Relaxed crystal structures

Zn2O(CN2) (P4/nmm), relaxed in r2SCAN+rVV10:
{"group": "P4/nmm", "origin": 2, "cell": {"a": 4.183, "c": 7.358}, "sites": [["Zn", "2a", 0.75, 0.25, 0], ["Zn", "2c", 0.25, 0.25, 0.282], ["C", "2b", 0.75, 0.25, 0.5], ["O", "2c", 0.25, 0.25, 0.0145], ["N", "4f", 0.75, 0.25, 0.3328]]}

Zn2O(CN2) (P-4m2), relaxed in r2SCAN+rVV10:
{"group": "P-4m2", "cell": {"a": 3.274, "c": 6.884}, "sites": [["O", "1a", 0, 0, 0], ["Zn", "2g", 0, 0.5, 0.1617], ["N", "2f", 0.5, 0.5, 0.3225], ["C", "1c", 0.5, 0.5, 0.5]]}

Zn2O(CN2) (Pmn21), relaxed in r2SCAN+rVV10:
{"group": "Pmn2_1", "cell": {"a": 3.281, "b": 7.962, "c": 5.434}, "sites": [["Zn", "2a", 0, 0.0581, 0], ["O", "2a", 0, 0.0535, 0.3649], ["Zn", "2a", 0, 0.285, 0.4731], ["N", "2a", 0, 0.2815, 0.8522], ["C", "2a", 0, 0.432, 0.8911], ["N", "2a", 0, 0.586, 0.904]]}

Zn2O(CN2) (P-4m2), relaxed in r2SCAN+rVV10:
{"group": "P-4m2", "cell": {"a": 3.289, "c": 88.98}, "sites": [["O", "1a", 0, 0, 0], ["O", "2f", 0.5, 0.5, 0.0245], ["O", "2e", 0, 0, 0.0489], ["O", "2f", 0.5, 0.5, 0.0734], ["O", "2e", 0, 0, 0.0978], ["O", "2f", 0.5, 0.5, 0.1223], ["O", "2e", 0, 0, 0.1468], ["Zn", "2g", 0, 0.5, 0.0122], ["Zn", "2g", 0, 0.5, 0.9633], ["Zn", "2g", 0, 0.5, 0.0611], ["Zn", "2g", 0, 0.5, 0.9144], ["Zn", "2g", 0, 0.5, 0.1101], ["Zn", "2g", 0, 0.5, 0.8655], ["Zn", "2g", 0, 0.5, 0.1592], ["Zn", "2g", 0, 0.5, 0.7885], ["Zn", "2g", 0, 0.5, 0.2639], ["Zn", "2g", 0, 0.5, 0.6836], ["Zn", "2g", 0, 0.5, 0.3688], ["Zn", "2g", 0, 0.5, 0.5787], ["Zn", "2g", 0, 0.5, 0.4738], ["C", "2f", 0.5, 0.5, 0.1853], ["C", "2e", 0, 0, 0.2377], ["C", "2f", 0.5, 0.5, 0.2902], ["C", "2e", 0, 0, 0.3426], ["C", "2f", 0.5, 0.5, 0.3951], ["C", "2e", 0, 0, 0.4475], ["C", "1c", 0.5, 0.5, 0.5], ["N", "2f", 0.5, 0.5, 0.1715], ["N", "2f", 0.5, 0.5, 0.199], ["N", "2e", 0, 0, 0.224], ["N", "2e", 0, 0, 0.2514], ["N", "2f", 0.5, 0.5, 0.2764], ["N", "2f", 0.5, 0.5, 0.3039], ["N", "2e", 0, 0, 0.3289], ["N", "2e", 0, 0, 0.3564], ["N", "2f", 0.5, 0.5, 0.3813], ["N", "2f", 0.5, 0.5, 0.4088], ["N", "2e", 0, 0, 0.4338], ["N", "2e", 0, 0, 0.4613], ["N", "2f", 0.5, 0.5, 0.4863]]}

Zn2O(CN2) (P3m1), relaxed in r2SCAN+rVV10:
{"group": "P3m1", "cell": {"a": 3.262, "c": 7.708}, "sites": [["Zn", "1a", 0, 0, 0], ["N", "1a", 0, 0, 0.2475], ["C", "1a", 0, 0, 0.3992], ["N", "1a", 0, 0, 0.5665], ["Zn", "1b", "1/3", "2/3", 0.6608], ["O", "1b", "1/3", "2/3", 0.9114]]}

Zn2O(CN2) (C2/c), relaxed in r2SCAN+rVV10:
{"group": "C2/c", "cell": {"a": 4.621, "b": 4.623, "c": 13.602, "beta": 94.81}, "sites": [["C", "4a", 0, 0, 0], ["O", "4e", 0, 0.5616, 0.25], ["Zn", "8f", 0.728, 0.8133, 0.168], ["N", "8f", 0.9628, 0.0581, 0.0857]]}

Zn2O(CN2) (P-4m2), relaxed in r2SCAN+rVV10:
{"group": "P-4m2", "cell": {"a": 3.282, "c": 13.723}, "sites": [["Zn", "1a", 0, 0, 0], ["Zn", "1d", 0, 0, 0.5], ["Zn", "2f", 0.5, 0.5, 0.1603], ["C", "2g", 0, 0.5, 0.3298], ["O", "2g", 0, 0.5, 0.9203], ["N", "2g", 0, 0.5, 0.2407], ["N", "2g", 0, 0.5, 0.4188]]}
